Relaxed structures from a DFT study of randomly placed Nb atoms on Al sites in Al3Nb (I4/mmm); D022 structure, 6.2 per 100 lattice sites, or 8% of the Al sites

They can include metastable forms, forms that only their symmetry keeps from distorting, and reference structures, such as a clean host or a free molecule. Many lattices were held, and may come from another functional. Learned potentials proposed many of the starting structures, and made any amorphous part.

A periodic cell (132 Al and 60 Nb atoms), relaxed in PBEsol with the lattice free:
192
Lattice="-7.7433 7.727 -8.5516 3.8902 11.6033 8.5464 11.6414 3.8848 -8.5563" pbc="T T T"
Al 1.983 11.617 -14.966
Al 7.779 7.741 -12.793
Nb -1.964 9.687 -12.76
Nb 2.042 9.65 -12.834
Nb 5.852 9.669 -12.796
Al 3.917 11.625 -12.827
Nb 5.85 13.56 -12.837
Nb 5.777 17.377 -12.784
Al 1.996 7.728 -10.726
Nb 5.842 7.758 -10.687
Nb 0.027 9.701 -10.735
Al 3.903 9.734 -10.673
Al 7.818 9.713 -10.706
Al 5.892 11.637 -10.673
Al 1.992 11.661 -10.729
Al 3.913 13.546 -10.71
Al 7.811 13.545 -10.671
Al 1.96 15.45 -10.692
Al 5.866 15.451 -10.66
Al 3.863 17.393 -10.65
Al 5.872 5.85 -8.558
Al 9.708 5.815 -8.577
Nb 0.108 7.772 -8.602
Nb 3.941 7.794 -8.575
Nb 7.779 7.765 -8.578
Al -1.928 9.649 -8.581
Al 1.975 9.708 -8.618
Al 5.873 9.708 -8.568
Al 9.719 9.698 -8.568
Nb 0.013 11.607 -8.622
Nb 7.819 11.626 -8.56
Nb -0.01 15.422 -8.571
Nb 7.852 15.454 -8.564
Nb 7.824 19.38 -8.585
Al 1.997 5.807 -8.518
Nb -3.961 7.763 -8.49
Nb 3.926 11.642 -8.537
Al 1.948 13.522 -8.522
Al 5.867 13.558 -8.482
Nb 3.85 15.408 -8.528
Al 1.947 17.385 -8.511
Nb 5.836 17.4 -8.54
Al 5.84 21.278 -8.544
Al 0.055 5.785 -6.465
Al -1.913 7.735 -6.463
Al 1.981 7.78 -6.454
Al 0.031 9.671 -6.455
Al 0.009 13.522 -6.452
Al 5.8 3.905 -6.38
Al -3.878 5.772 -6.418
Al 7.764 5.835 -6.391
Al 11.632 5.83 -6.436
Al 3.921 5.853 -6.417
Al -5.841 7.715 -6.395
Al 5.845 7.777 -6.379
Al 9.718 7.762 -6.43
Nb -3.88 9.698 -6.428
Al 3.915 9.727 -6.396
Al 7.794 9.713 -6.409
Al 11.632 9.69 -6.414
Al -1.89 11.61 -6.429
Al 1.925 11.565 -6.425
Al 5.894 11.601 -6.421
Al 9.732 11.624 -6.412
Al -3.878 13.497 -6.366
Nb 3.881 13.493 -6.389
Al 7.827 13.542 -6.434
Al -1.908 15.449 -6.399
Al 1.925 15.473 -6.437
Al 5.851 15.46 -6.433
Al 9.739 15.482 -6.422
Al 3.87 17.417 -6.424
Al 7.804 17.42 -6.448
Al 9.727 19.337 -6.444
Al 5.844 19.357 -6.432
Al 3.894 21.276 -6.394
Al 7.787 21.255 -6.419
Al 0.009 3.859 -4.351
Al 3.858 3.869 -4.3
Nb 7.782 3.899 -4.295
Nb -1.91 5.799 -4.316
Nb 1.955 5.801 -4.302
Nb 5.782 5.887 -4.254
Nb 9.769 5.872 -4.3
Al -3.852 7.739 -4.321
Al 0.022 7.727 -4.321
Al 7.786 7.75 -4.279
Al 3.87 7.756 -4.283
Al 11.645 7.757 -4.274
Nb -1.918 9.65 -4.325
Nb 1.94 9.653 -4.287
Nb 9.734 9.676 -4.286
Al -3.856 11.605 -4.285
Al 0.021 11.572 -4.308
Al 11.648 11.622 -4.261
Nb -1.867 13.484 -4.276
Nb 1.915 13.536 -4.314
Nb 5.881 13.574 -4.31
Nb 9.735 13.563 -4.294
Al -0.001 15.467 -4.283
Al 3.897 15.467 -4.322
Al 7.796 15.488 -4.272
Al 11.65 15.495 -4.284
Nb 1.937 17.393 -4.254
Nb 5.847 17.409 -4.325
Nb 9.718 17.417 -4.271
Al 7.802 19.325 -4.253
Al 3.88 19.369 -4.288
Nb 5.842 9.67 -4.243
Al 3.91 11.628 -4.249
Al 7.79 11.614 -4.22
Nb -1.89 17.415 -4.249
Al -1.922 3.87 -2.178
Al 5.762 3.9 -2.166
Al -0.004 5.793 -2.16
Al 7.756 5.842 -2.188
Al -1.917 7.725 -2.16
Al 0.02 9.659 -2.16
Al -1.912 11.594 -2.15
Al 1.952 11.586 -2.164
Al 9.712 11.625 -2.169
Al 0.021 13.517 -2.154
Al 7.789 13.556 -2.158
Al -1.903 15.46 -2.163
Al 5.84 15.482 -2.157
Al 7.763 17.399 -2.153
Al -0.029 1.94 -2.138
Al 3.832 1.95 -2.116
Al 1.9 3.863 -2.127
Al 3.862 5.815 -2.124
Al 1.936 7.723 -2.147
Al 5.805 7.739 -2.121
Al 3.851 9.632 -2.136
Al 7.801 9.645 -2.146
Nb 5.817 11.599 -2.128
Al 13.566 11.631 -2.134
Al -3.847 13.523 -2.145
Al 3.88 13.552 -2.136
Al 11.631 13.57 -2.134
Al 1.971 15.455 -2.134
Al 9.732 15.475 -2.115
Al 13.585 15.484 -2.139
Al -0.018 17.422 -2.111
Al 3.944 17.432 -2.146
Al 11.689 17.393 -2.147
Al 1.942 19.364 -2.09
Nb 7.74 11.531 -0.069
Al 1.889 1.958 0.035
Nb -0.031 3.889 -0.016
Nb 3.841 3.896 0.049
Al 1.912 5.806 0
Al 5.8 5.8 -0.007
Nb 0.017 7.727 -0.007
Al 1.929 9.648 -0.01
Al 5.794 9.628 -0.045
Al -1.895 9.656 -0.017
Nb 3.851 11.55 -0.031
Nb 0.02 11.597 -0.019
Nb 11.593 11.674 0.014
Al -1.92 13.517 -0.012
Al 1.953 13.528 -0.018
Al 5.877 13.506 -0.002
Nb -0.026 15.42 -0.016
Nb 3.947 15.436 0.007
Nb 11.675 15.501 0.023
Nb 15.503 15.471 0.001
Nb 7.844 15.558 -0.04
Al -1.934 17.397 0.014
Nb 1.961 17.404 -0.029
Nb 3.853 7.71 0.061
Al 9.678 13.565 0.079
Al 1.883 3.906 2.148
Al 7.723 9.64 2.125
Al 0.009 9.67 2.133
Al 1.934 11.597 2.117
Al 5.81 11.578 2.149
Al 0.024 13.536 2.121
Al 3.883 13.503 2.12
Nb 7.751 13.525 2.141
Al 1.954 15.44 2.116
Nb 5.954 15.36 2.106
Al 1.903 7.725 2.17
Al 3.883 9.668 2.158
Nb 9.607 11.644 2.158
Nb 3.884 7.725 4.262
Nb 1.898 9.704 4.276
Al 3.857 11.575 4.265
Al 7.746 11.622 4.264
Nb 1.944 13.528 4.256
Nb 5.749 13.5 4.321
Al 3.882 9.684 6.395
Al 5.791 11.624 6.424

A periodic cell (132 Al and 60 Nb atoms), relaxed in PBEsol with the lattice free:
192
Lattice="13.5195 -1.9319 -4.253 -1.9496 5.8108 -12.823 5.816 13.5873 4.2924" pbc="T T T"
Al 9.595 3.872 -14.952
Al 7.7 5.826 -14.989
Nb 11.568 5.835 -14.943
Nb 1.933 5.84 -12.852
Al 3.853 7.773 -12.853
Nb 5.776 9.704 -12.877
Al 7.7 3.917 -12.799
Al 11.544 3.935 -12.805
Nb 5.778 5.84 -12.838
Nb 9.645 5.841 -12.838
Nb 13.488 5.871 -12.838
Al 7.706 7.784 -12.828
Al 11.571 7.793 -12.836
Nb 9.649 9.723 -12.807
Nb 13.528 9.716 -12.786
Al 7.747 11.62 -12.801
Al 11.604 11.649 -12.773
Nb 13.548 13.585 -12.753
Al 15.45 15.536 -12.776
Al 11.567 1.986 -10.696
Al 9.637 3.909 -10.656
Al 13.491 3.927 -10.654
Al 1.934 3.959 -10.665
Al 0.024 5.85 -10.722
Al 3.841 5.872 -10.712
Al 7.724 5.861 -10.683
Al 1.928 7.798 -10.733
Al 5.752 7.793 -10.729
Al 9.668 7.799 -10.683
Al 13.499 7.783 -10.667
Al 0.014 9.733 -10.69
Al 3.848 9.71 -10.711
Al 7.7 9.683 -10.704
Al 11.602 9.706 -10.66
Al 1.92 11.644 -10.678
Al 5.787 11.602 -10.673
Al 3.879 13.55 -10.672
Al 5.814 15.521 -10.665
Al 11.594 17.473 -10.654
Al 5.76 3.947 -10.646
Al 11.548 5.853 -10.641
Al 9.673 11.584 -10.627
Al 13.538 11.631 -10.642
Al 7.703 13.554 -10.614
Al 11.621 13.586 -10.618
Al 15.468 13.603 -10.606
Al 9.668 15.55 -10.609
Al 13.514 15.545 -10.631
Al 17.374 15.594 -10.606
Al 1.917 5.912 -8.562
Nb 3.81 7.787 -8.583
Nb 7.605 7.754 -8.622
Al 1.921 9.725 -8.569
Nb 3.851 11.638 -8.556
Nb 9.66 13.55 -8.551
Al 9.62 1.96 -8.489
Nb 11.59 3.893 -8.517
Nb 3.825 4.027 -8.538
Nb 7.703 3.961 -8.514
Nb 0.021 4.053 -8.535
Al 13.522 5.829 -8.522
Al 5.728 5.871 -8.535
Al 9.64 5.891 -8.472
Nb 15.439 7.739 -8.523
Nb 11.637 7.782 -8.536
Al 9.662 9.638 -8.463
Al 5.746 9.675 -8.527
Al 13.544 9.68 -8.504
Nb 7.7 11.536 -8.525
Nb 11.654 11.594 -8.526
Nb 15.421 11.597 -8.507
Al 1.942 13.574 -8.511
Al 13.511 13.599 -8.492
Nb 3.866 15.524 -8.522
Nb 7.696 15.585 -8.496
Nb 11.615 15.591 -8.46
Nb 15.398 15.582 -8.493
Al 5.792 17.484 -8.468
Al 9.666 17.501 -8.509
Al 5.808 13.576 -8.42
Al 3.822 1.936 -6.462
Al 7.692 1.941 -6.429
Al 11.572 1.914 -6.416
Al 1.912 3.94 -6.419
Al 5.761 3.912 -6.389
Al 13.525 3.875 -6.366
Nb 9.62 3.988 -6.399
Al 15.437 5.81 -6.364
Al 3.817 5.854 -6.396
Al 7.642 5.905 -6.363
Al 11.656 5.86 -6.389
Al 1.906 7.784 -6.416
Al 5.684 7.752 -6.406
Al 13.552 7.756 -6.353
Nb 7.759 9.522 -6.43
Al 3.82 9.683 -6.42
Al 11.657 9.689 -6.374
Al 15.44 9.672 -6.371
Al 5.791 11.528 -6.407
Al 1.943 11.624 -6.409
Al 9.676 11.555 -6.434
Al 13.542 11.629 -6.372
Al 3.885 13.528 -6.373
Al 7.725 13.509 -6.377
Al 11.591 13.552 -6.388
Al 15.436 13.624 -6.413
Al 9.612 15.507 -6.367
Nb 9.667 7.771 -6.32
Nb 5.82 15.542 -6.342
Al 13.534 15.55 -6.321
Nb 13.518 -1.908 -4.262
Al 7.701 -0.01 -4.297
Al 11.593 -0.014 -4.264
Nb 1.937 1.95 -4.315
Nb 5.738 1.91 -4.319
Nb 9.675 1.88 -4.298
Al 0 3.88 -4.289
Al 3.835 3.888 -4.274
Al 11.58 3.87 -4.321
Nb 1.899 5.825 -4.267
Al 3.814 7.75 -4.255
Al 7.738 7.745 -4.267
Al 11.669 7.782 -4.258
Nb 17.355 9.727 -4.255
Al 7.773 11.479 -4.274
Al 11.653 11.605 -4.253
Al 15.471 11.653 -4.297
Nb 9.666 13.423 -4.265
Nb 13.531 13.541 -4.254
Nb 17.415 13.595 -4.297
Nb 3.968 15.533 -4.27
Nb 11.498 15.536 -4.273
Nb 13.532 1.934 -4.235
Nb 7.744 3.91 -4.241
Al 15.45 3.872 -4.231
Nb 13.547 5.814 -4.214
Nb 5.692 5.853 -4.24
Nb 9.762 5.882 -4.244
Al 15.455 7.75 -4.219
Nb 5.781 9.621 -4.241
Nb 9.768 9.689 -4.194
Nb 13.566 9.69 -4.201
Al 3.848 11.584 -4.224
Nb 5.862 13.363 -4.213
Nb 7.73 15.514 -4.246
Al 5.795 0.004 -2.15
Al 0.007 1.93 -2.187
Al 3.868 1.939 -2.16
Al 7.716 1.933 -2.173
Al 5.772 3.888 -2.172
Nb 3.872 13.583 -2.179
Al 5.846 15.54 -2.158
Al 11.571 1.985 -2.133
Al 1.94 3.859 -2.149
Al 9.692 3.902 -2.147
Al 13.533 3.9 -2.092
Al 3.832 5.822 -2.123
Al 7.734 5.849 -2.136
Al 11.648 5.844 -2.089
Al 15.467 5.821 -2.085
Al 5.791 7.727 -2.097
Al 9.722 7.751 -2.077
Al 13.557 7.765 -2.068
Al 17.385 7.769 -2.104
Al 3.839 9.666 -2.101
Al 7.771 9.658 -2.061
Al 11.648 9.676 -2.066
Al 15.467 9.726 -2.092
Al 5.829 11.592 -2.07
Al 9.696 11.6 -2.09
Al 13.543 11.625 -2.098
Al 17.385 11.668 -2.117
Al 7.767 13.512 -2.126
Al 11.595 13.542 -2.144
Al 15.449 13.559 -2.135
Al 5.812 13.574 -0.059
Al 1.947 1.951 0.013
Nb 3.879 3.897 -0.029
Al 5.801 5.832 0.007
Nb 3.81 7.719 0.028
Nb 7.814 7.699 0.041
Nb 5.822 9.671 0.033
Al 9.691 9.693 0.042
Al 13.557 9.704 0.048
Nb 11.618 11.628 0.046
Nb 15.46 11.648 0.025
Nb 7.799 11.672 0.041
Al 9.682 13.578 0.009
Nb 11.633 7.769 0.101
Al 5.83 11.684 2.132
Al 7.764 13.609 2.139
Al 9.668 11.668 2.169

A periodic cell (132 Al and 60 Nb atoms), relaxed in PBEsol with the lattice free:
192
Lattice="-1.9288 -13.5478 -4.2915 13.5358 -1.9401 -4.2924 5.7993 -5.8049 12.8647" pbc="T T T"
Nb 11.589 -15.459 -8.542
Al 9.686 -15.472 -6.381
Al 7.766 -13.558 -6.433
Al 11.567 -13.521 -6.399
Al 9.638 -11.648 -6.4
Nb 11.615 -9.705 -6.333
Al 7.734 -15.5 -4.339
Al 11.606 -15.476 -4.305
Nb 1.925 -13.615 -4.251
Nb 5.825 -13.599 -4.291
Nb 9.651 -13.572 -4.251
Al 7.701 -11.662 -4.327
Al 11.614 -11.672 -4.278
Al 3.872 -11.648 -4.317
Nb 5.791 -9.705 -4.313
Nb 9.62 -9.733 -4.296
Al 11.678 -7.785 -4.264
Al 7.734 -7.747 -4.315
Nb 9.769 -5.776 -4.318
Nb 13.532 -5.79 -4.269
Al 11.636 -3.831 -4.286
Nb 7.746 -5.727 -2.31
Al 11.598 -17.375 -2.152
Nb -0.005 -13.507 -2.152
Al 13.583 -11.695 -2.157
Al 0.047 -9.742 -2.166
Al 3.899 -9.715 -2.154
Al 7.732 -9.712 -2.159
Nb 11.689 -9.672 -2.242
Al 1.968 -7.756 -2.161
Al 5.8 -7.76 -2.155
Al 5.716 -3.87 -2.178
Al 9.731 -3.844 -2.151
Nb 7.717 -1.96 -2.222
Al 5.809 -15.497 -2.133
Al 9.661 -15.479 -2.137
Al 13.551 -15.485 -2.13
Al 3.888 -13.569 -2.122
Al 7.753 -13.551 -2.125
Al 11.599 -13.586 -2.149
Al 1.997 -11.612 -2.136
Al 5.814 -11.642 -2.131
Al 9.676 -11.638 -2.141
Al 9.677 -7.751 -2.148
Nb 13.45 -7.78 -2.056
Al 3.845 -5.818 -2.14
Al 11.588 -5.747 -2.124
Al 13.513 -3.878 -2.109
Al 9.688 -9.686 -0.076
Al 13.511 -9.709 -0.059
Nb 0.12 -7.859 -0.061
Al 5.805 -5.81 -0.102
Al 9.616 -5.759 -0.059
Nb 15.48 -19.325 0.032
Al 9.688 -17.394 -0.002
Al 13.539 -17.409 -0.003
Nb 3.891 -15.479 0.017
Nb 7.735 -15.478 0.006
Nb 11.613 -15.474 0.001
Nb 15.469 -15.499 0.011
Nb 0.014 -15.441 -0.022
Al 1.964 -13.556 -0.044
Al 9.665 -13.552 -0.009
Al 13.553 -13.57 -0.01
Al 5.823 -13.55 0.007
Nb 0.04 -11.659 -0.01
Nb 11.609 -11.658 -0.045
Nb 3.906 -11.632 0.003
Nb 7.732 -11.608 0.008
Al 2.011 -9.742 -0.003
Al 5.81 -9.681 -0.008
Nb 3.883 -7.754 -0.001
Nb 7.726 -7.729 -0.017
Al 13.524 -5.766 0.016
Nb 3.838 -3.878 -0.008
Nb 7.717 -3.875 -0.03
Nb 11.589 -3.838 0.041
Al 5.792 -1.979 -0.047
Nb 11.511 -7.653 0.067
Al 1.915 -5.818 0.079
Al 1.904 -1.938 0.051
Nb 13.558 -7.772 2.025
Al 13.522 -19.352 2.137
Al 7.748 -17.387 2.133
Al 11.597 -17.403 2.123
Al 9.681 -15.448 2.125
Al 7.74 -13.548 2.14
Al 11.607 -13.532 2.129
Al 1.973 -11.654 2.15
Al 5.799 -11.626 2.143
Al 9.672 -11.61 2.126
Al 13.548 -11.611 2.098
Al 3.871 -9.691 2.149
Al 7.742 -9.696 2.136
Al 11.578 -9.715 2.138
Al 15.513 -9.737 2.114
Al 1.931 -7.778 2.144
Al 5.783 -7.731 2.139
Al 3.86 -5.808 2.138
Al 15.484 -5.757 2.138
Al 1.914 -3.866 2.136
Al 3.88 -1.956 2.145
Al 15.444 -17.391 2.158
Al 1.951 -15.456 2.158
Al 5.823 -15.46 2.155
Al 13.518 -15.467 2.152
Al 3.884 -13.561 2.15
Al 15.461 -13.565 2.153
Al 9.663 -7.723 2.169
Al 7.727 -5.765 2.158
Al 11.593 -5.766 2.154
Al 5.771 -3.863 2.152
Al 9.687 -3.856 2.161
Nb 9.671 -13.525 4.244
Al 11.622 -7.738 4.181
Al 15.475 -7.728 4.213
Nb 13.552 -5.797 4.249
Al 11.581 -19.36 4.307
Al 15.468 -19.322 4.311
Nb 5.809 -17.384 4.317
Nb 9.652 -17.38 4.276
Nb 13.516 -17.412 4.292
Nb 17.384 -17.397 4.321
Al 3.873 -15.46 4.316
Al 7.73 -15.456 4.349
Al 11.597 -15.47 4.323
Nb 17.405 -13.587 4.327
Nb 5.803 -13.543 4.286
Nb 13.535 -13.536 4.299
Al 3.854 -11.652 4.301
Al 7.739 -11.633 4.254
Al 11.638 -11.607 4.336
Nb 5.762 -9.766 4.296
Nb 1.965 -9.734 4.285
Nb 9.681 -9.73 4.272
Nb 13.554 -9.665 4.253
Al 3.91 -7.779 4.304
Nb 7.7 -7.738 4.264
Nb 1.99 -5.817 4.288
Nb 5.748 -5.716 4.307
Nb 9.701 -5.74 4.298
Al 3.865 -3.814 4.295
Al 7.742 -3.846 4.301
Al 15.463 -15.481 4.372
Al 15.46 -11.615 4.369
Al 9.59 -19.449 6.432
Nb 11.485 -17.514 6.431
Al 13.503 -15.512 6.432
Al 5.8 -15.444 6.434
Al 9.685 -15.401 6.403
Al 3.858 -13.551 6.438
Al 15.45 -13.558 6.445
Al 7.731 -13.536 6.397
Al 11.604 -13.538 6.4
Al 5.805 -11.653 6.444
Al 9.664 -11.624 6.397
Al 17.436 -11.632 6.444
Al 3.852 -9.734 6.445
Al 7.747 -9.722 6.386
Al 11.59 -9.641 6.401
Al 15.509 -9.617 6.408
Nb 5.805 -7.734 6.402
Al 9.669 -7.736 6.362
Al 13.538 -7.731 6.407
Al 17.429 -7.714 6.431
Al 3.849 -5.752 6.447
Al 7.761 -5.753 6.411
Al 11.605 -5.814 6.407
Al 3.873 -17.376 6.462
Nb 7.81 -17.407 6.472
Al 5.803 -3.83 6.474
Nb 13.56 -11.564 6.57
Nb 7.747 -15.472 8.54
Al 5.803 -9.696 8.53
Al 9.622 -9.675 8.533
Nb 7.715 -7.755 8.531
Nb 11.512 -7.726 8.525
Al 5.83 -17.423 8.563
Al 9.643 -13.575 8.556
Al 5.788 -13.547 8.638
Nb 7.749 -11.629 8.556
Nb 11.496 -11.647 8.557
Al 13.521 -9.625 8.554
Nb 3.91 -7.731 8.558
Nb 15.518 -7.699 8.571
Al 5.807 -5.789 8.56
Al 9.635 -5.775 8.613
Al 5.843 -11.614 10.721
Al 7.709 -9.716 10.723
Al 9.592 -7.777 10.712
Al 5.827 -7.743 10.728
Al 7.701 -5.79 10.719
